Relaxed crystal structures

Tb2Al2Si3 (R-3m), relaxed in r2SCAN:
{"group": "R-3m", "cell": {"a": 4.149, "c": 30.313}, "sites": [["Tb", "6c", 0, 0, 0.3862], ["Al", "6c", 0, 0, 0.1361], ["Si", "3a", 0, 0, 0], ["Si", "6c", 0, 0, 0.2205]]}

Sc2Al2Si3 (R-3m), relaxed in r2SCAN:
{"group": "R-3m", "cell": {"a": 4.043, "c": 28.36}, "sites": [["Sc", "6c", 0, 0, 0.3836], ["Al", "6c", 0, 0, 0.1345], ["Si", "3a", 0, 0, 0], ["Si", "6c", 0, 0, 0.2255]]}

ScAl2Si2 (P-3m1), relaxed in r2SCAN:
{"group": "P-3m1", "cell": {"a": 4.116, "c": 6.288}, "sites": [["Sc", "1a", 0, 0, 0], ["Al", "2d", "1/3", "2/3", 0.6482], ["Si", "2d", "1/3", "2/3", 0.246]]}

Y3Al4Si5 (R-3m), relaxed in r2SCAN:
{"group": "R-3m", "cell": {"a": 4.165, "c": 50.063}, "sites": [["Y", "6c", 0, 0, 0.3645], ["Y", "3b", 0, 0, 0.5], ["Al", "6c", 0, 0, 0.0807], ["Al", "6c", 0, 0, 0.2153], ["Si", "3a", 0, 0, 0], ["Si", "6c", 0, 0, 0.2654], ["Si", "6c", 0, 0, 0.132]]}
